Relaxed structures: Fm-3m CaS(100) on P63/mmc BN(0001)

5 cells of CaS(100) on 15 of BN(0001), with [031] along [7-5-20]; the film is strained by +2.3% and −1.6% in the plane and +0.1% along its normal. The learned potential PET-MAD placed the film on the substrate, for up to three pairs of terminations. DFT then relaxed up to 6 Å on each side of the interface, with the rest of the substrate held and the rest of the film rigid, and the same atoms of each slab alone.

The interface (90 B, 35 Ca, 90 N and 35 S atoms), relaxed in r2SCAN+rVV10:
250
Lattice="-2.5023 8.6682 0 -8.758 -2.1671 0 0 0 50.4" pbc="T T F"
N -7.49 -1.444 6.636
B -8.741 -0.722 6.637
B -6.239 -0.722 6.637
B -3.737 -0.722 6.637
N -8.741 0.723 6.636
N -6.239 0.723 6.636
N -3.737 0.723 6.636
N -1.235 0.723 6.636
B -7.49 1.445 6.637
B -4.988 1.445 6.637
B -2.486 1.445 6.637
N -9.993 2.89 6.636
N -7.49 2.89 6.636
N -4.988 2.89 6.636
N -2.486 2.89 6.636
B -8.741 3.612 6.637
B -6.239 3.612 6.637
B -3.737 3.612 6.637
B -1.234 3.612 6.637
N -8.741 5.057 6.636
N -6.239 5.057 6.636
N -3.737 5.057 6.636
B -9.992 5.779 6.637
B -7.49 5.779 6.637
B -4.988 5.779 6.637
B -2.486 5.779 6.637
N -7.49 7.224 6.636
N -4.988 7.224 6.636
N -2.486 7.224 6.636
B -3.737 7.946 6.637
B -7.516 -1.454 9.96
N -8.768 -0.732 9.959
N -6.265 -0.732 9.959
N -3.763 -0.732 9.959
B -8.768 0.713 9.96
B -6.265 0.713 9.96
B -3.763 0.713 9.96
B -1.261 0.713 9.96
N -7.517 1.436 9.959
N -5.014 1.436 9.959
N -2.512 1.436 9.959
B -10.019 2.88 9.96
B -7.516 2.88 9.96
B -5.014 2.88 9.96
B -2.512 2.88 9.96
N -8.768 3.603 9.959
N -6.265 3.603 9.959
N -3.763 3.603 9.959
N -1.261 3.603 9.959
B -8.768 5.047 9.96
B -6.265 5.047 9.96
B -3.763 5.047 9.96
N -10.019 5.77 9.959
N -7.517 5.77 9.959
N -5.014 5.77 9.959
N -2.512 5.77 9.959
B -7.516 7.214 9.96
B -5.014 7.214 9.96
B -2.512 7.214 9.96
N -3.763 7.937 9.959
N -7.507 -1.445 13.328
B -8.758 -0.722 13.328
B -6.256 -0.722 13.328
B -3.753 -0.722 13.328
N -8.758 0.722 13.328
N -6.256 0.722 13.328
N -3.753 0.722 13.328
N -1.251 0.722 13.328
B -7.507 1.445 13.328
B -5.005 1.445 13.328
B -2.502 1.445 13.328
N -10.009 2.889 13.328
N -7.507 2.889 13.328
N -5.005 2.889 13.328
N -2.502 2.889 13.328
B -8.758 3.612 13.328
B -6.256 3.612 13.328
B -3.753 3.612 13.328
B -1.251 3.612 13.328
N -8.758 5.056 13.328
N -6.256 5.056 13.328
N -3.753 5.056 13.328
B -10.009 5.779 13.328
B -7.507 5.779 13.328
B -5.005 5.779 13.328
B -2.502 5.779 13.328
N -7.507 7.223 13.328
N -5.005 7.223 13.328
N -2.502 7.223 13.328
B -3.753 7.946 13.328
B -7.507 -1.445 16.564
N -8.758 -0.722 16.564
N -6.256 -0.722 16.564
N -3.753 -0.722 16.564
B -8.758 0.722 16.564
B -6.256 0.722 16.564
B -3.753 0.722 16.564
B -1.251 0.722 16.564
N -7.507 1.445 16.564
N -5.005 1.445 16.564
N -2.502 1.445 16.564
B -10.009 2.889 16.564
B -7.507 2.889 16.564
B -5.005 2.889 16.564
B -2.502 2.889 16.564
N -8.758 3.612 16.564
N -6.256 3.612 16.564
N -3.753 3.612 16.564
N -1.251 3.612 16.564
B -8.758 5.056 16.564
B -6.256 5.056 16.564
B -3.753 5.056 16.564
N -10.009 5.779 16.564
N -7.507 5.779 16.564
N -5.005 5.779 16.564
N -2.502 5.779 16.564
B -7.507 7.223 16.564
B -5.005 7.223 16.564
B -2.502 7.223 16.564
N -3.753 7.946 16.564
N -7.507 -1.429 19.888
B -8.758 -0.707 19.887
B -6.256 -0.707 19.887
B -3.754 -0.707 19.888
N -8.758 0.737 19.887
N -6.255 0.737 19.888
N -3.754 0.738 19.888
N -1.251 0.737 19.886
B -7.507 1.46 19.889
B -5.005 1.46 19.887
B -2.502 1.46 19.888
N -10.009 2.904 19.887
N -7.507 2.905 19.886
N -5.005 2.904 19.888
N -2.502 2.905 19.887
B -8.758 3.627 19.887
B -6.256 3.627 19.887
B -3.754 3.627 19.888
B -1.251 3.627 19.886
N -8.758 5.072 19.886
N -6.256 5.072 19.888
N -3.753 5.072 19.885
B -10.009 5.794 19.887
B -7.507 5.794 19.887
B -5.005 5.794 19.887
B -2.502 5.794 19.886
N -7.507 7.239 19.886
N -5.005 7.239 19.888
N -2.502 7.238 19.885
B -3.753 7.961 19.886
N -7.516 1.467 23.145
B -7.516 -1.421 23.178
N -8.767 -0.699 23.217
N -6.266 -0.698 23.205
N -3.763 -0.698 23.171
B -8.763 0.746 23.214
B -6.269 0.747 23.211
B -3.759 0.744 23.193
B -1.263 0.747 23.219
N -2.513 1.469 23.164
B -10.019 2.917 23.214
B -7.517 2.908 23.187
B -5.012 2.918 23.223
B -2.515 2.91 23.194
N -8.766 3.635 23.197
N -6.267 3.635 23.214
N -3.762 3.634 23.167
B -8.77 5.081 23.185
B -6.265 5.081 23.197
B -3.762 5.077 23.19
N -10.019 5.804 23.169
N -7.517 5.801 23.193
N -5.013 5.804 23.198
N -2.513 5.801 23.185
B -7.515 7.247 23.21
B -5.016 7.248 23.183
B -2.51 7.246 23.199
N -3.763 7.968 23.221
N -5.012 1.469 23.271
N -1.262 3.636 23.267
S -1.74 1.087 26.64
S -7.494 1.522 26.634
S -4.489 4.122 26.639
S -10.245 4.555 26.64
S -7.243 7.156 26.64
Ca -7.62 -1.296 26.722
Ca -4.62 1.305 26.711
Ca -1.609 3.904 26.711
Ca -7.366 4.34 26.72
Ca -4.363 6.939 26.717
S -7.618 -1.295 29.497
Ca -1.739 1.089 29.478
S -4.617 1.305 29.495
Ca -7.493 1.522 29.478
S -1.611 3.905 29.495
Ca -4.489 4.122 29.477
S -7.367 4.339 29.497
Ca -10.245 4.555 29.478
S -4.365 6.939 29.496
Ca -7.242 7.157 29.478
Ca -7.618 -1.295 32.321
S -1.738 1.089 32.321
Ca -4.615 1.305 32.321
S -7.493 1.522 32.321
Ca -1.613 3.906 32.321
S -4.49 4.122 32.321
Ca -7.368 4.339 32.321
S -10.245 4.556 32.321
Ca -4.365 6.94 32.321
S -7.243 7.156 32.321
S -7.618 -1.295 35.167
Ca -1.738 1.089 35.167
S -4.615 1.305 35.167
Ca -7.493 1.522 35.167
S -1.613 3.906 35.167
Ca -4.49 4.122 35.167
S -7.368 4.339 35.167
Ca -10.245 4.556 35.167
S -4.365 6.94 35.167
Ca -7.243 7.156 35.167
Ca -7.618 -1.295 38.012
S -1.738 1.089 38.012
Ca -4.615 1.305 38.012
S -7.493 1.522 38.012
Ca -1.613 3.906 38.012
S -4.49 4.122 38.012
Ca -7.368 4.339 38.012
S -10.245 4.556 38.012
Ca -4.365 6.94 38.012
S -7.243 7.156 38.012
S -7.617 -1.294 40.831
S -4.614 1.306 40.831
S -1.611 3.906 40.831
S -7.366 4.34 40.831
S -4.364 6.94 40.831
Ca -1.733 1.088 40.866
Ca -7.488 1.522 40.866
Ca -4.486 4.122 40.866
Ca -10.241 4.556 40.866
Ca -7.238 7.156 40.866
Ca -7.613 -1.296 43.618
Ca -4.61 1.304 43.618
Ca -1.607 3.905 43.618
Ca -7.363 4.338 43.618
Ca -4.36 6.939 43.618
S -1.733 1.089 43.702
S -7.488 1.523 43.702
S -4.485 4.123 43.702
S -10.241 4.556 43.702
S -7.238 7.157 43.702

The strained slab of Fm-3m CaS(100) alone (35 Ca and 35 S atoms), relaxed in r2SCAN+rVV10:
70
Lattice="-2.5023 8.6682 0 -8.758 -2.1671 0 0 0 30.24" pbc="T T F"
S -1.735 1.096 6.584
S -7.49 1.53 6.584
S -4.488 4.13 6.584
S -10.243 4.564 6.584
S -7.24 7.164 6.584
Ca -7.615 -1.288 6.678
Ca -4.612 1.313 6.678
Ca -1.61 3.913 6.678
Ca -7.364 4.346 6.678
Ca -4.362 6.947 6.678
Ca -1.736 1.096 9.429
Ca -7.491 1.53 9.429
Ca -4.489 4.13 9.429
Ca -10.244 4.564 9.429
Ca -7.241 7.164 9.429
S -7.617 -1.287 9.451
S -4.614 1.313 9.451
S -1.611 3.914 9.451
S -7.366 4.347 9.451
S -4.364 6.948 9.451
Ca -7.618 -1.287 12.275
S -1.738 1.097 12.275
Ca -4.615 1.313 12.275
S -7.493 1.53 12.275
Ca -1.613 3.914 12.275
S -4.49 4.131 12.275
Ca -7.368 4.347 12.275
S -10.245 4.564 12.275
Ca -4.365 6.948 12.275
S -7.243 7.165 12.275
S -7.618 -1.287 15.121
Ca -1.738 1.097 15.121
S -4.615 1.313 15.121
Ca -7.493 1.53 15.121
S -1.613 3.914 15.121
Ca -4.49 4.131 15.121
S -7.368 4.347 15.121
Ca -10.245 4.564 15.121
S -4.365 6.948 15.121
Ca -7.243 7.165 15.121
Ca -7.618 -1.287 17.966
S -1.738 1.097 17.966
Ca -4.615 1.313 17.966
S -7.493 1.53 17.966
Ca -1.613 3.914 17.966
S -4.49 4.131 17.966
Ca -7.368 4.347 17.966
S -10.245 4.564 17.966
Ca -4.365 6.948 17.966
S -7.243 7.165 17.966
S -7.617 -1.286 20.785
Ca -1.733 1.097 20.82
S -4.614 1.314 20.785
Ca -7.488 1.53 20.82
S -1.611 3.915 20.785
Ca -4.486 4.13 20.82
S -7.366 4.348 20.785
Ca -10.241 4.564 20.82
S -4.364 6.949 20.785
Ca -7.238 7.164 20.82
Ca -7.613 -1.288 23.572
Ca -4.61 1.312 23.572
Ca -1.607 3.913 23.572
Ca -7.363 4.346 23.572
Ca -4.36 6.947 23.572
S -1.733 1.097 23.656
S -7.488 1.531 23.656
S -4.486 4.131 23.656
S -10.241 4.565 23.656
S -7.238 7.165 23.656
